Relaxed structures: MgS0.875Te0.125/Zn0.3125Cd0.6875S on Zn0.875Cd0.125Se(001)

Each layer is strained to the substrate's lattice, and an alloy is one quasirandom cell.

Bulk Zn0.3125Cd0.6875S, strained in its (001) plane (11 Cd, 16 S and 5 Zn atoms), relaxed in r2SCAN+rVV10:
32
Lattice="8.0695 0 0 0 8.0695 0 0 0 11.42" pbc="T T T"
Zn 4.04 0.045 0.711
Zn 8.067 0.04 0.713
Cd 4.049 3.991 0.713
Zn 8.062 3.996 0.716
S 2.02 0.009 1.926
S 6.053 0.129 1.994
S 1.903 4.037 2.026
S 6.169 3.913 2.096
Zn 6.079 1.994 3.446
Cd 6.07 6.083 3.442
Cd 2.008 1.993 3.475
Cd 2.002 6.088 3.464
S 4.16 2.02 4.812
S 7.955 2.004 4.847
S 0.006 6.051 4.989
S 4.03 6.051 4.957
Cd 0.012 0.044 6.423
Cd 4.015 0.051 6.413
Cd 0.014 3.979 6.433
Cd 4.018 3.984 6.423
S 6.052 0.005 7.886
S 6.049 4.032 7.919
S 2.005 0.123 7.973
S 2.017 3.903 8.007
Zn 1.99 1.992 9.39
Cd 6.078 2.002 9.406
Cd 1.985 6.064 9.382
Cd 6.079 6.07 9.39
S 3.919 1.902 10.719
S 0.11 2.018 10.821
S 4.042 6.169 10.855
S 8.055 6.051 10.955

A superlattice of the two layers (15 Cd, 24 Mg, 45 S, 3 Te and 9 Zn atoms), relaxed in r2SCAN:
96
Lattice="8.0695 0 0 0 8.0695 0 0 0 34.5042" pbc="T T T"
Mg 0.132 4.013 0.618
Mg 3.905 4.014 0.594
Mg 4.069 0.017 0.787
Mg 8.047 0.018 0.843
S 2.041 0.011 2.195
S 2.03 4.02 2.165
Te 6.044 4.043 2.233
S 6.039 8.066 2.264
Mg 2.044 2.018 3.617
Mg 2.031 6.049 3.611
Mg 6.031 1.867 3.812
Mg 6.046 6.208 3.836
S 0.051 1.995 5.062
S 3.988 1.994 5.142
S 0.058 6.077 5.122
S 3.983 6.075 5.148
Mg 0.033 0.037 6.499
Mg 0.01 4.001 6.459
Mg 4.029 4.031 6.529
Mg 4.01 0.003 6.569
S 1.989 0.041 7.927
S 6.086 0.045 7.904
S 1.988 3.99 7.911
S 6.085 3.994 7.897
Mg 1.865 6.057 9.215
Mg 6.213 6.05 9.232
Mg 2.016 2.002 9.383
Mg 6.058 2.024 9.407
S 0.023 2.002 10.811
S 4.013 1.979 10.824
S 0.019 6.082 10.794
Te 4.024 6.085 10.826
Mg 0.161 4.047 12.167
Mg 0.008 0.006 12.278
Mg 3.858 3.864 12.348
Mg 4.034 0.164 12.49
S 1.953 0.024 13.8
S 6.118 0.026 13.789
Te 6.095 4.022 13.846
S 1.959 4.022 13.856
Mg 1.943 1.994 15.261
Mg 1.974 6.088 15.251
Mg 6.104 1.831 15.41
Mg 6.079 6.249 15.378
S 3.994 1.87 16.618
S 4.008 6.21 16.652
S 0.025 1.99 16.794
S 0.007 6.084 16.785
Cd 4.073 4.027 17.964
Zn 8.041 4.025 18.034
Zn 0.007 0.011 18.084
Zn 4.019 0.024 18.054
S 1.92 4.046 19.312
S 2.024 8.067 19.301
S 6.04 0.095 19.358
S 6.154 3.935 19.434
Cd 2.012 2.021 20.815
Zn 6.075 1.995 20.785
Cd 2.006 6.058 20.826
Cd 6.061 6.071 20.84
S 4.158 2.022 22.181
S 7.956 2.006 22.204
S 0.014 6.042 22.372
S 4.017 6.045 22.354
Cd 0.013 0.046 23.807
Cd 4.01 0.057 23.806
Cd 0.014 3.967 23.825
Cd 4.016 3.975 23.823
S 6.053 0.006 25.291
S 6.05 4.029 25.323
S 2.001 0.123 25.387
S 2.014 3.899 25.419
Zn 1.991 1.992 26.822
Cd 6.08 2.003 26.827
Cd 1.989 6.061 26.81
Cd 6.08 6.066 26.809
S 3.924 1.913 28.161
S 0.108 2.025 28.262
S 4.047 6.158 28.299
S 8.053 6.042 28.395
Zn 4.052 0.046 29.571
Zn 8.056 0.039 29.575
Zn 0.004 3.995 29.612
Cd 4.044 3.988 29.617
S 2.019 0.015 30.771
S 6.056 0.136 30.88
S 6.176 3.906 31.009
S 1.901 4.03 30.959
Cd 6.078 6.091 32.341
Cd 1.998 1.944 32.385
Zn 6.084 1.985 32.376
Cd 2.003 6.135 32.353
S 7.967 1.947 33.817
S 4.145 1.966 33.76
S 0.013 6.117 33.907
S 4.032 6.101 33.855
